Relaxed structures from a DFT study of an O vacancy near the interface of Si4O5N2 on Si(001)

They can include metastable forms and reference structures, such as a clean host or a free molecule. Learned potentials proposed many of the starting structures, and made any amorphous part.

A periodic cell (H6N22O53Si154), relaxed in r2SCAN:
235
Lattice="11.5491 0 0 0 11.5491 0 -0.5436 -0.5228 28.8671" pbc="T T T"
O 10.911 7.277 0.155
O 0.393 11.337 0.294
O 3.3 11.306 0.318
Si 10.299 11.4 0.497
Si 9.296 3.82 0.552
O 5.143 6.009 0.584
Si 4.567 7.521 0.645
Si 4.943 11.235 0.615
Si 2.196 3.542 0.655
Si 5.192 3.265 0.816
Si 9.468 7.431 0.998
Si 2.27 7.572 1.014
Si 1.843 11.336 1.116
Si 9.563 1.773 1.806
O 5.56 8.059 1.821
Si 5.471 5.22 2.027
Si 1.796 5.51 2.022
Si 9.554 9.563 1.958
Si 5.486 1.44 2.127
Si 1.84 1.811 2.232
Si 9.382 5.495 2.216
Si 5.537 9.649 2.276
Si 1.818 9.409 2.375
Si 7.585 1.707 3.258
Si 11.355 1.846 3.409
Si 11.404 5.543 3.423
Si 7.393 5.589 3.406
Si 7.618 9.639 3.385
Si 3.654 5.547 3.502
Si 11.34 9.442 3.512
Si 3.702 1.709 3.627
Si 3.692 9.553 3.732
Si 7.5 3.637 4.729
Si 7.503 7.595 4.698
Si 7.587 -0.079 4.815
Si 11.359 7.485 4.809
Si 11.367 11.436 4.782
Si 3.705 3.673 4.911
Si 11.382 3.69 4.857
Si 3.704 7.502 4.87
Si 3.648 11.434 5.048
Si 9.412 7.523 6.134
Si 1.752 3.674 6.234
Si 5.65 3.663 6.213
Si 9.419 3.691 6.16
Si 1.741 7.525 6.184
Si 5.647 7.547 6.181
Si 5.664 11.417 6.22
Si 9.482 11.434 6.192
Si 1.674 11.427 6.253
Si 5.657 5.619 7.55
Si 9.426 5.621 7.539
Si 1.717 9.467 7.535
Si 9.452 9.47 7.51
Si 1.734 1.774 7.613
Si 5.635 1.76 7.593
Si 9.463 1.786 7.57
Si 1.753 5.62 7.576
Si 5.626 9.473 7.551
Si 3.691 1.752 8.924
Si 7.546 1.755 8.945
Si 3.708 5.63 8.914
Si 7.542 5.626 8.949
Si 11.363 5.628 8.925
Si 3.658 9.492 8.872
Si 7.547 9.485 8.911
Si 11.366 9.481 8.905
Si 11.374 1.777 8.959
Si -0.162 -0.162 10.314
Si 3.673 -0.169 10.286
Si 7.537 -0.163 10.322
Si -0.162 3.695 10.297
Si 3.699 3.68 10.264
Si 7.534 3.679 10.278
Si -0.163 7.583 10.274
Si 3.673 7.592 10.255
Si 7.543 7.579 10.282
Si 9.449 3.647 11.621
Si 1.785 3.665 11.639
Si 5.614 3.689 11.636
Si 9.475 7.606 11.632
Si 5.596 7.659 11.613
Si 1.778 -0.166 11.69
Si 5.58 -0.159 11.667
Si 9.469 -0.153 11.686
Si 1.761 7.559 11.656
Si 9.495 5.616 12.849
Si 5.562 5.699 12.861
Si 5.578 1.762 13.022
Si 1.771 5.592 12.973
Si 1.763 1.764 13.063
Si 9.454 1.765 13.06
Si 1.821 9.464 13.078
Si 5.632 9.523 13.115
Si 9.465 9.496 13.077
Si 7.541 5.789 14.064
Si -0.202 5.446 14.26
Si 3.716 5.673 14.317
Si -0.17 1.722 14.44
Si 7.492 1.741 14.392
Si 3.69 1.815 14.445
Si -0.132 9.425 14.398
Si 3.729 9.459 14.531
Si 7.574 9.632 14.518
Si 7.34 3.874 15.309
Si -0.087 7.373 15.537
Si 7.58 7.568 15.616
Si -0.165 -0.225 15.799
Si 3.744 -0.102 15.823
Si -0.259 3.619 15.846
Si 3.631 3.81 15.761
Si 3.774 7.474 15.88
Si 7.63 -0.006 16.057
Si 9.075 3.883 16.776
Si 5.635 4.465 16.826
Si 9.547 7.123 16.82
Si 1.728 6.852 16.922
Si 1.757 0.161 17.039
Si 5.828 6.824 16.97
H 1.746 1.659 17.071
Si 1.714 4.35 17.073
Si 5.588 -0.048 17.317
N 9.312 5.459 17.428
Si 9.696 -0.034 17.453
O 8.306 2.791 17.816
O 1.418 7.788 18.238
O 5.364 10.096 18.205
N 5.654 1.331 18.447
O 6.03 3.953 18.372
O 9.497 10.212 18.402
O 10.24 1.121 18.519
O 6.354 7.047 18.519
N 9.866 7.64 18.482
Si 6.897 2.603 18.631
O 1.966 3.682 18.564
Si 9.737 6.002 18.971
Si 1.834 -0.101 19.379
O 11.146 5.381 19.474
Si 9.536 8.991 19.484
N 3.557 -0.146 19.634
O 3.429 8.638 19.604
Si 4.446 9.908 19.56
Si 1.821 8.332 19.696
Si 4.534 1.287 19.804
Si 7.211 7.102 19.899
Si 10.849 1.284 20.035
N 1.031 1.442 19.97
Si 1.911 2.997 20.038
N 1.148 9.927 20.029
O 7.387 2.321 20.139
N 8.505 5.913 20.129
N 7.939 8.679 20.089
N 3.474 2.487 20.574
O 1.344 7.068 20.691
O 7.574 -0.294 20.834
Si 0.45 5.656 20.832
O 5.471 9.665 20.788
O 10.542 -0.07 20.854
O 10.134 2.455 20.91
H 6.198 6.902 20.935
O 1.326 4.251 20.998
Si 7.066 9.743 21.094
Si -0.227 10.071 21.097
Si 7.035 1.181 21.261
N 5.356 1.126 21.36
Si 9.012 5.626 21.737
N 10.746 5.852 22.032
H 2.887 0.488 22.085
Si 3.862 1.579 22.08
O 8.617 4.139 22.222
Si 9.242 2.654 22.274
O 7.975 1.65 22.489
O 8.107 6.684 22.567
O 7.326 9.266 22.636
O 0.464 10.325 22.605
Si 7.228 7.8 23.328
O 5.64 7.412 23.361
O 3.919 2.02 23.648
O 10.164 2.45 23.574
H 1.243 4.708 23.734
Si 10.947 6.139 23.724
O 10.76 7.724 24.059
Si 0.967 10.847 24.09
O 2.475 -0.097 24.334
H 7.077 4.341 24.346
N 0.854 5.447 24.306
O 3.221 8.069 24.319
O 9.639 5.503 24.466
O 0.022 0.514 24.577
Si 4.701 7.494 24.679
Si 3.544 1 24.905
Si 10.484 1.644 24.934
N 7.824 7.724 24.931
N 0.861 9.452 25.081
N 7.101 4.927 25.169
Si 8.375 6.061 25.322
Si 10.889 8.734 25.33
O 4.882 0.232 25.408
O 4.594 6.008 25.363
O 9.774 9.896 25.432
Si 2.183 8.485 25.519
O 9.203 0.908 25.604
N 5.365 8.601 25.817
O 11.028 2.746 25.974
Si 1.345 5.532 25.961
Si 7.045 8.813 26.039
N 7.259 10.536 26.018
O 3.01 1.918 26.131
Si 5.722 5.124 26.161
O 1.809 7.06 26.207
Si 8.888 11.001 26.24
O 2.468 4.445 26.384
Si 5.911 -0.101 26.638
O 2.94 9.371 26.63
O 10.879 7.891 26.706
N 5.084 3.651 26.783
N 8.861 6.136 26.947
Si 3.391 3.259 27.003
N -0.002 5.234 27
Si 4.43 9.088 27.16
O 6.471 1.281 27.279
Si -0.396 3.591 27.339
O 6.283 6.016 27.411
Si 10.453 6.491 27.419
O 7.439 8.364 27.557
O 9.215 10.993 27.834
Si 6.069 2.733 27.915
Si 7.616 6.777 27.948
N 5.083 10.522 27.87
O 0.714 2.817 28.209
O 4.348 7.875 28.208
O 9.874 3.568 28.293
O 7.422 3.423 28.47
H 1.207 7.29 28.525
N 3.185 2.966 28.722

A periodic cell (H6N22O53Si154, charge +2), relaxed in r2SCAN:
235
Lattice="11.5491 0 0 0 11.5491 0 -0.5436 -0.5228 28.8671" pbc="T T T"
O 10.912 7.346 0.131
O 0.401 11.36 0.326
O 3.307 11.337 0.351
Si 9.302 3.86 0.52
Si 10.304 11.425 0.49
O 5.141 6.038 0.591
Si 4.581 7.558 0.627
Si 4.955 11.279 0.605
Si 2.173 3.582 0.666
Si 5.167 3.29 0.821
Si 9.474 7.475 0.977
Si 2.28 7.598 1
Si 1.849 11.364 1.13
Si 9.563 1.806 1.8
O 5.579 8.096 1.803
Si 5.475 5.251 2.027
Si 1.801 5.549 2.048
Si 9.552 9.59 1.971
Si 5.49 1.474 2.147
Si 9.411 5.532 2.197
Si 1.832 1.844 2.257
Si 5.545 9.673 2.285
Si 1.817 9.416 2.386
Si 7.593 1.724 3.258
Si 11.344 1.86 3.412
Si 7.415 5.596 3.388
Si 11.408 5.561 3.43
Si 7.621 9.656 3.397
Si 3.661 5.556 3.508
Si 11.336 9.463 3.515
Si 3.699 1.718 3.634
Si 3.69 9.558 3.734
Si 7.503 3.654 4.73
Si 7.507 7.601 4.694
Si 7.588 -0.064 4.824
Si 11.361 7.5 4.82
Si 11.363 11.446 4.797
Si 3.7 3.684 4.925
Si 11.375 3.705 4.867
Si 3.706 7.505 4.884
Si 3.647 11.432 5.06
Si 9.406 7.527 6.133
Si 9.474 -0.112 6.201
Si 1.746 3.672 6.237
Si 5.651 3.663 6.212
Si 9.414 3.693 6.165
Si 1.739 7.526 6.189
Si 5.653 7.545 6.178
Si 5.665 11.417 6.223
Si 1.669 11.425 6.259
Si 5.645 5.617 7.549
Si 9.418 5.622 7.539
Si 1.715 9.462 7.544
Si 9.444 9.468 7.512
Si 1.729 1.771 7.617
Si 5.628 1.76 7.594
Si 9.456 1.787 7.576
Si 1.742 5.615 7.58
Si 5.624 9.47 7.551
Si 3.685 1.734 8.922
Si 7.536 1.741 8.944
Si 3.7 5.62 8.911
Si 7.531 5.617 8.947
Si 11.348 5.618 8.924
Si 3.658 9.475 8.872
Si 7.539 9.472 8.912
Si 11.354 9.469 8.904
Si 11.366 1.761 8.957
Si 3.687 3.664 10.25
Si -0.174 -0.178 10.309
Si 7.522 -0.177 10.318
Si -0.178 3.679 10.288
Si 7.514 3.667 10.27
Si -0.176 7.567 10.27
Si 3.659 7.574 10.255
Si 7.526 7.564 10.28
Si 3.664 11.361 10.284
Si 1.774 3.65 11.62
Si 9.429 3.606 11.612
Si 5.595 3.656 11.631
Si 5.58 7.636 11.618
Si 9.459 7.582 11.63
Si 1.763 -0.193 11.684
Si 5.567 -0.193 11.668
Si 9.453 -0.18 11.678
Si 1.743 7.543 11.655
Si 9.485 5.577 12.825
Si 5.528 5.665 12.845
Si 1.747 1.747 13.028
Si 5.552 1.727 13.019
Si 1.762 5.569 12.955
Si 9.419 1.725 13.062
Si 1.797 9.44 13.081
Si 5.604 9.494 13.123
Si 9.443 9.473 13.07
Si 7.522 5.714 14.036
Si -0.212 5.393 14.241
Si 3.696 5.661 14.324
Si -0.176 1.695 14.41
Si 7.452 1.653 14.417
Si 3.653 1.796 14.434
Si -0.164 9.404 14.406
Si 3.695 9.443 14.544
Si 7.554 9.576 14.523
Si 7.289 3.805 15.283
Si -0.104 7.325 15.498
Si 7.567 7.487 15.569
Si 3.608 3.784 15.744
Si -0.184 -0.223 15.78
Si 3.656 -0.107 15.819
Si -0.266 3.565 15.834
Si 3.761 7.463 15.897
Si 7.551 -0.106 16.111
Si 9.03 3.759 16.752
Si 5.611 4.438 16.824
Si 9.527 6.968 16.767
Si 1.697 6.795 16.898
Si 5.838 6.804 16.977
Si 1.696 0.147 17.101
H 1.677 1.652 17.089
Si 1.709 4.34 17.072
Si 5.439 -0.126 17.362
Si 9.685 -0.06 17.446
N 9.276 5.322 17.405
O 8.234 2.684 17.776
O 4.977 10.024 18.175
O 5.99 3.89 18.348
O 1.339 7.608 18.266
O 9.682 10.118 18.304
N 9.873 7.481 18.392
O 10.157 1.095 18.536
N 5.592 1.261 18.473
O 6.442 7.087 18.484
Si 6.84 2.531 18.628
O 2.014 3.839 18.608
Si 9.709 5.87 18.955
Si 9.794 8.88 19.341
Si 1.741 0.096 19.503
O 11.084 5.219 19.508
Si 4.175 9.904 19.636
N 3.462 -0.068 19.736
Si 1.377 8.09 19.791
Si 4.492 1.305 19.853
N 0.943 1.651 19.908
Si 7.322 7.161 19.861
O 2.854 8.906 19.875
Si 10.785 1.342 20.038
O 7.319 2.311 20.144
Si 1.907 3.08 20.052
N 8.489 5.873 20.126
N 8.155 8.706 20.058
N -0.119 8.995 20.194
N 3.468 2.556 20.582
O 5.438 9.557 20.623
O 7.482 -0.296 20.747
O 1.376 6.76 20.739
O 10.598 -0.063 20.864
O 10.018 2.465 20.912
Si 0.357 5.49 20.896
H 6.284 7.079 20.889
Si 7.063 9.709 20.972
Si 0.342 10.485 20.97
O 1.257 4.147 21.125
Si 6.977 1.161 21.267
N 5.302 1.133 21.409
Si 8.943 5.586 21.755
Si 3.836 1.688 22.12
N 10.666 5.779 22.06
H 2.782 0.675 22.163
Si 9.161 2.643 22.299
O 8.502 4.116 22.257
O 7.933 1.593 22.495
O 7.26 9.252 22.532
O 0.883 10.501 22.516
O 8.066 6.673 22.568
Si 7.192 7.82 23.29
O 5.612 7.416 23.358
O 10.123 2.469 23.573
O 3.955 2.133 23.688
H 1.229 4.724 23.739
Si 10.921 6.147 23.725
O 10.77 7.746 24.022
Si 1.1 10.933 24.09
N 0.834 5.463 24.306
O 3.217 8.11 24.313
O 2.579 -0.031 24.429
H 7.035 4.412 24.35
O 0.067 0.556 24.496
O 9.618 5.539 24.492
Si 4.69 7.532 24.678
Si 3.614 1.106 24.945
Si 10.53 1.672 24.912
N 7.806 7.782 24.899
N 0.876 9.506 25.021
N 7.079 4.982 25.185
Si 8.35 6.12 25.315
Si 10.903 8.778 25.274
O 4.964 0.363 25.437
O 4.572 6.064 25.401
O 9.784 9.933 25.393
Si 2.179 8.526 25.503
O 9.274 0.942 25.634
N 5.36 8.663 25.8
O -0.436 2.773 25.938
Si 1.329 5.575 25.953
Si 7.043 8.87 26.016
N 7.283 10.591 26.023
O 3.027 1.981 26.174
Si 5.71 5.183 26.182
O 1.789 7.106 26.192
Si 8.921 11.03 26.228
O 2.456 4.506 26.422
O 2.926 9.407 26.631
Si 5.959 -0.034 26.662
O 10.883 7.94 26.662
N 5.08 3.707 26.817
N 8.844 6.205 26.94
Si 3.387 3.327 27.026
N -0.023 5.277 26.994
Si 4.426 9.143 27.142
O 6.524 1.331 27.346
Si -0.408 3.627 27.304
O 6.27 6.071 27.438
Si 10.443 6.552 27.388
O 7.425 8.424 27.543
O 9.245 10.991 27.828
Si 6.061 2.782 27.937
Si 7.605 6.843 27.94
N 5.084 10.576 27.867
O 9.803 3.544 28.18
O 4.349 7.937 28.209
O 0.66 2.877 28.254
H 1.205 7.313 28.517
O 7.368 3.51 28.555
N 3.16 3.012 28.748

A periodic cell (H6N22O53Si154, charge +1, net moment 1 μB), relaxed in r2SCAN:
235
Lattice="11.5491 0 0 0 11.5491 0 -0.5436 -0.5228 28.8671" pbc="T T T"
O 10.914 7.346 0.13
O 3.307 11.333 0.335
O 0.403 11.36 0.311
Si 9.305 3.858 0.525
Si 10.307 11.423 0.492
O 5.139 6.039 0.584
Si 4.577 7.558 0.627
Si 4.953 11.274 0.609
Si 2.175 3.584 0.669
Si 5.17 3.293 0.828
Si 9.477 7.476 0.982
Si 2.278 7.6 1.003
Si 1.85 11.363 1.125
Si 9.564 1.804 1.794
O 5.576 8.093 1.801
Si 5.473 5.253 2.025
Si 1.799 5.548 2.04
Si 9.556 9.592 1.967
Si 5.487 1.47 2.139
Si 1.834 1.84 2.246
Si 9.409 5.531 2.195
Si 5.544 9.674 2.278
Si 1.819 9.423 2.38
Si 7.591 1.724 3.254
Si 11.346 1.859 3.408
Si 7.412 5.601 3.386
Si 11.407 5.564 3.429
Si 7.621 9.656 3.39
Si 3.659 5.562 3.506
Si 11.339 9.461 3.515
Si 3.698 1.72 3.632
Si 3.693 9.561 3.731
Si 7.501 3.654 4.723
Si 7.505 7.603 4.691
Si 7.586 -0.064 4.816
Si 11.358 7.5 4.817
Si 11.362 11.447 4.789
Si 3.7 3.686 4.917
Si 11.375 3.704 4.86
Si 3.703 7.51 4.878
Si 3.645 11.436 5.053
Si 9.405 7.528 6.133
Si 9.474 -0.112 6.196
Si 1.745 3.674 6.234
Si 5.649 3.666 6.208
Si 9.412 3.695 6.161
Si 1.737 7.527 6.188
Si 5.65 7.547 6.176
Si 5.662 11.418 6.219
Si 1.668 11.426 6.254
Si 5.647 5.619 7.546
Si 9.415 5.622 7.537
Si 1.71 9.464 7.539
Si 5.621 9.47 7.548
Si 9.442 9.47 7.51
Si 1.726 1.772 7.612
Si 5.627 1.759 7.588
Si 9.453 1.787 7.571
Si 1.741 5.617 7.578
Si 3.683 1.736 8.917
Si 7.534 1.743 8.942
Si 3.699 5.621 8.909
Si 7.529 5.618 8.948
Si 11.346 5.618 8.923
Si 3.653 9.477 8.868
Si 7.537 9.474 8.911
Si 11.352 9.471 8.904
Si 11.364 1.764 8.955
Si 3.687 3.663 10.249
Si -0.178 -0.175 10.31
Si 7.519 -0.175 10.319
Si -0.181 3.68 10.29
Si 7.513 3.666 10.272
Si -0.179 7.569 10.271
Si 3.657 7.577 10.253
Si 7.525 7.567 10.282
Si 3.661 11.361 10.28
Si 9.427 3.61 11.615
Si 1.774 3.651 11.617
Si 5.592 3.658 11.632
Si 5.577 7.638 11.616
Si 9.457 7.584 11.632
Si 1.763 -0.191 11.682
Si 5.562 -0.191 11.665
Si 9.45 -0.175 11.681
Si 1.741 7.542 11.654
Si 9.483 5.58 12.831
Si 5.531 5.668 12.847
Si 1.746 1.75 13.029
Si 5.55 1.726 13.02
Si 1.761 5.568 12.958
Si 9.417 1.729 13.067
Si 1.795 9.441 13.08
Si 5.603 9.497 13.123
Si 9.441 9.475 13.074
Si 7.519 5.718 14.036
Si -0.212 5.395 14.241
Si 3.697 5.662 14.321
Si -0.176 1.699 14.408
Si 7.447 1.657 14.416
Si 3.652 1.799 14.432
Si -0.163 9.406 14.405
Si 3.693 9.444 14.542
Si 7.551 9.579 14.523
Si 7.293 3.809 15.287
Si -0.107 7.328 15.5
Si 7.566 7.49 15.574
Si 3.61 3.787 15.746
Si -0.188 -0.219 15.781
Si 3.657 -0.104 15.818
Si -0.269 3.566 15.838
Si 3.76 7.463 15.897
Si 7.55 -0.103 16.112
Si 9.032 3.763 16.748
Si 5.611 4.439 16.822
Si 9.526 6.972 16.764
Si 1.697 6.796 16.893
Si 5.836 6.804 16.975
Si 1.696 0.15 17.096
H 1.681 1.655 17.096
Si 1.708 4.342 17.068
Si 5.441 -0.124 17.356
Si 9.681 -0.058 17.441
N 9.276 5.326 17.408
O 8.237 2.687 17.78
O 4.98 10.026 18.177
O 1.341 7.605 18.268
O 9.682 10.124 18.308
O 5.99 3.891 18.351
N 9.873 7.485 18.393
O 10.158 1.095 18.537
N 5.595 1.262 18.474
O 6.437 7.088 18.488
Si 6.842 2.534 18.625
O 2.014 3.845 18.609
Si 9.712 5.873 18.951
Si 9.794 8.883 19.339
Si 1.741 0.099 19.494
O 11.085 5.222 19.511
Si 4.176 9.907 19.635
N 3.462 -0.065 19.738
Si 4.494 1.307 19.85
Si 1.378 8.091 19.79
N 0.944 1.653 19.908
Si 7.324 7.162 19.858
O 2.856 8.908 19.878
Si 10.787 1.343 20.034
Si 1.908 3.083 20.049
O 7.319 2.313 20.145
N 8.492 5.875 20.126
N 8.155 8.708 20.058
N -0.117 8.997 20.195
N 3.469 2.558 20.581
O 5.437 9.56 20.626
O 1.377 6.764 20.744
O 7.482 -0.296 20.751
O 10.601 -0.059 20.867
O 10.02 2.466 20.912
Si 0.359 5.493 20.896
H 6.29 7.079 20.89
Si 7.063 9.709 20.972
Si 0.346 10.489 20.967
O 1.259 4.149 21.126
Si 6.977 1.163 21.265
N 5.303 1.135 21.408
Si 8.946 5.588 21.753
Si 3.836 1.689 22.117
N 10.669 5.779 22.061
H 2.782 0.677 22.162
Si 9.162 2.643 22.297
O 8.505 4.117 22.257
O 7.933 1.595 22.494
O 7.26 9.252 22.532
O 0.886 10.505 22.515
O 8.069 6.673 22.569
Si 7.194 7.819 23.29
O 5.615 7.413 23.357
O 10.123 2.467 23.571
O 3.955 2.134 23.685
H 1.226 4.719 23.739
Si 10.922 6.147 23.725
O 10.773 7.746 24.021
Si 1.102 10.934 24.089
N 0.836 5.463 24.304
O 3.221 8.107 24.309
O 2.58 -0.029 24.428
H 7.04 4.411 24.351
O 0.069 0.557 24.498
O 9.62 5.539 24.492
Si 4.693 7.529 24.679
Si 3.617 1.108 24.944
Si 10.529 1.672 24.913
N 7.809 7.782 24.898
N 0.878 9.505 25.017
N 7.082 4.982 25.184
Si 8.352 6.121 25.317
Si 10.905 8.778 25.274
O 4.966 0.363 25.433
O 4.576 6.061 25.398
O 9.786 9.933 25.391
Si 2.182 8.525 25.499
O 9.274 0.939 25.631
N 5.361 8.661 25.798
O -0.439 2.776 25.937
Si 1.332 5.573 25.953
Si 7.044 8.869 26.016
N 7.283 10.591 26.02
O 3.029 1.984 26.171
Si 5.713 5.18 26.184
O 1.792 7.106 26.187
Si 8.921 11.027 26.23
O 2.46 4.505 26.416
O 2.929 9.408 26.623
Si 5.958 -0.035 26.663
O 10.886 7.939 26.659
N 5.084 3.705 26.816
N 8.847 6.207 26.94
Si 3.39 3.327 27.032
N -0.021 5.277 26.992
Si 4.428 9.141 27.143
O 6.523 1.33 27.344
Si -0.404 3.627 27.307
O 6.275 6.072 27.434
Si 10.446 6.552 27.39
O 7.428 8.423 27.541
O 9.244 10.988 27.827
Si 6.063 2.781 27.943
Si 7.609 6.842 27.945
N 5.086 10.574 27.864
O 0.672 2.876 28.244
O 9.811 3.547 28.186
O 4.347 7.931 28.202
O 7.377 3.508 28.544
H 1.207 7.313 28.517
N 3.164 3.014 28.747

A periodic cell (H6N22O53Si154), relaxed in r2SCAN:
235
Lattice="11.5491 0 0 0 11.5491 0 -0.5436 -0.5228 28.8671" pbc="T T T"
O 10.924 7.288 0.148
O 3.3 11.322 0.308
O 0.397 11.358 0.299
Si 9.308 3.826 0.527
Si 10.303 11.401 0.517
O 5.132 6.019 0.581
Si 4.573 7.538 0.632
Si 4.944 11.245 0.6
Si 2.191 3.569 0.695
Si 5.175 3.268 0.834
Si 9.481 7.452 0.989
Si 2.277 7.595 1.01
Si 1.849 11.357 1.116
Si 9.57 1.788 1.803
O 5.569 8.074 1.808
Si 5.47 5.234 2.023
Si 1.806 5.542 2.039
Si 9.564 9.572 1.972
Si 5.483 1.441 2.134
Si 1.845 1.823 2.249
Si 9.402 5.508 2.193
Si 5.542 9.663 2.264
Si 1.823 9.429 2.374
Si 7.587 1.723 3.253
Si 11.354 1.86 3.413
Si 7.406 5.6 3.386
Si 11.407 5.566 3.425
Si 7.618 9.654 3.383
Si 3.664 5.57 3.511
Si 11.348 9.459 3.52
Si 3.705 1.719 3.64
Si 3.699 9.571 3.728
Si 7.499 3.656 4.721
Si 7.504 7.607 4.688
Si 7.585 -0.062 4.812
Si 11.358 7.504 4.813
Si 11.364 11.454 4.787
Si 3.704 3.691 4.914
Si 11.38 3.71 4.855
Si 3.706 7.524 4.873
Si 3.647 11.444 5.057
Si 9.407 7.544 6.13
Si 5.664 -0.113 6.224
Si 9.476 -0.096 6.193
Si 1.747 3.693 6.232
Si 5.649 3.685 6.21
Si 9.414 3.712 6.156
Si 1.739 7.545 6.184
Si 5.65 7.566 6.178
Si 1.669 -0.105 6.256
Si 5.65 5.64 7.547
Si 9.418 5.643 7.533
Si 1.707 9.484 7.537
Si 9.443 9.49 7.508
Si 1.724 1.795 7.612
Si 5.629 1.784 7.593
Si 9.453 1.809 7.569
Si 1.744 5.641 7.573
Si 5.625 9.491 7.552
Si 3.68 1.776 8.919
Si 7.538 1.787 8.947
Si 3.697 5.652 8.907
Si 7.535 5.652 8.942
Si 11.351 5.651 8.921
Si 3.651 9.511 8.868
Si 7.543 9.509 8.914
Si 11.354 9.5 8.905
Si 11.362 1.8 8.959
Si -0.181 -0.141 10.31
Si 3.658 -0.147 10.277
Si 7.524 -0.133 10.319
Si -0.181 3.72 10.295
Si 3.679 3.705 10.258
Si 7.523 3.716 10.279
Si -0.177 7.604 10.275
Si 3.661 7.611 10.252
Si 7.536 7.6 10.281
Si 1.764 3.695 11.636
Si 5.592 3.731 11.623
Si 9.434 3.684 11.629
Si 9.462 7.625 11.638
Si 5.586 7.681 11.604
Si 1.76 -0.144 11.681
Si 5.562 -0.131 11.656
Si 9.452 -0.124 11.687
Si 1.746 7.58 11.654
Si 9.489 5.645 12.877
Si 5.538 5.731 12.864
Si 1.733 1.788 13.048
Si 5.555 1.802 12.992
Si 1.75 5.617 12.979
Si 9.431 1.797 13.06
Si 1.801 9.488 13.071
Si 5.614 9.546 13.097
Si 9.434 9.522 13.072
Si 7.515 5.799 14.068
Si -0.202 5.488 14.299
Si 3.687 5.727 14.324
Si -0.192 1.772 14.442
Si 7.454 1.756 14.372
Si 3.669 1.869 14.408
Si -0.16 9.45 14.38
Si 3.716 9.484 14.513
Si 7.538 9.638 14.516
Si 7.337 3.875 15.307
Si -0.148 7.434 15.568
Si 7.508 7.571 15.617
Si 3.615 3.852 15.743
Si -0.226 -0.199 15.768
Si 3.759 -0.055 15.763
Si -0.242 3.653 15.893
Si 3.705 7.529 15.904
Si 7.565 0.012 16.037
H 1.741 1.768 16.848
Si 9.071 3.872 16.78
Si 5.626 4.449 16.813
Si 9.461 7.116 16.811
Si 1.749 0.261 16.887
Si 5.747 6.805 16.955
Si 1.648 6.989 16.995
Si 1.75 4.526 17.078
Si 5.529 -0.021 17.338
Si 9.608 -0.076 17.41
N 9.288 5.445 17.424
O 8.318 2.772 17.831
O 5.181 10.158 18.237
O 9.276 10.164 18.272
O 6.043 3.946 18.361
N 9.753 7.644 18.441
O 1.332 7.801 18.399
N 5.622 1.352 18.468
O 6.209 6.933 18.523
O 10.2 1 18.552
Si 6.905 2.596 18.644
O 2.196 4.125 18.624
Si 9.687 6.028 18.969
Si 1.829 0.366 19.194
Si 9.357 8.993 19.438
O 11.087 5.392 19.517
N 1.083 1.897 19.644
Si 4.299 10.009 19.62
N 3.435 0.001 19.684
O 3.259 8.777 19.724
Si 4.521 1.386 19.836
Si 11.084 1.21 19.883
Si 7.102 7.066 19.877
Si 1.717 8.224 19.929
N 7.714 8.672 19.947
O 0.449 -0.313 20.033
Si 2.021 3.286 20.001
O 7.394 2.272 20.148
N 8.445 5.924 20.12
N 3.526 2.655 20.583
O 1.481 6.835 20.791
N 10.296 9.301 20.762
O 5.344 9.777 20.83
O 7.515 -0.327 20.866
Si 0.392 5.62 20.892
H 6.124 6.84 20.945
Si 0.274 9.779 21.021
O 10.226 1.772 21.112
O 1.271 4.245 21.101
Si 6.966 9.705 21.057
Si 6.998 1.151 21.284
N 5.312 1.172 21.388
Si 8.994 5.55 21.696
O 8.829 3.959 21.954
H 2.752 0.747 22.095
Si 3.843 1.725 22.105
N 10.697 5.854 22.056
Si 9.284 2.456 22.292
O 7.921 1.605 22.536
O 0.804 10.409 22.473
O 8.008 6.465 22.608
O 7.264 9.135 22.56
Si 7.189 7.691 23.287
O 5.601 7.318 23.359
O 10.127 2.435 23.648
O 3.957 2.102 23.687
H 1.259 4.726 23.708
Si 10.915 6.109 23.739
Si 1.079 10.851 24.037
O 10.74 7.687 24.096
N 0.834 5.424 24.304
O 3.22 8.042 24.303
O 2.557 -0.07 24.351
H 7.062 4.281 24.419
O 0.052 0.475 24.476
O 9.618 5.446 24.475
Si 4.693 7.466 24.685
Si 3.597 1.047 24.923
N 7.802 7.694 24.892
Si 10.553 1.601 24.959
N 0.882 9.445 25.009
N 7.091 4.906 25.211
Si 8.366 6.046 25.32
Si 10.911 8.734 25.324
O 4.944 0.291 25.405
O 4.582 6.006 25.419
O 9.787 9.879 25.446
Si 2.187 8.468 25.497
O 9.29 0.885 25.674
N 5.363 8.611 25.786
O -0.388 2.692 25.976
Si 1.338 5.52 25.952
Si 7.048 8.814 25.993
N 7.278 10.542 26.002
O 3.028 1.918 26.163
Si 5.719 5.125 26.204
O 1.808 7.049 26.192
Si 8.909 10.977 26.265
O 2.459 4.438 26.394
Si 5.944 -0.087 26.642
O 2.937 9.362 26.608
O 10.924 7.91 26.718
N 5.08 3.651 26.816
N 8.872 6.169 26.936
Si 3.387 3.267 27.03
N -0.012 5.229 26.99
Si 4.434 9.097 27.136
O 6.505 1.284 27.314
Si -0.391 3.58 27.327
O 6.294 6.023 27.441
Si 10.466 6.508 27.41
O 7.438 8.38 27.519
Si 6.061 2.729 27.945
Si 7.628 6.806 27.94
N 5.082 10.534 27.85
O 9.199 10.945 27.863
O 9.809 3.517 28.179
O 4.357 7.888 28.192
O 0.673 2.847 28.283
O 7.384 3.45 28.529
H 1.21 7.303 28.521
N 3.168 2.979 28.745
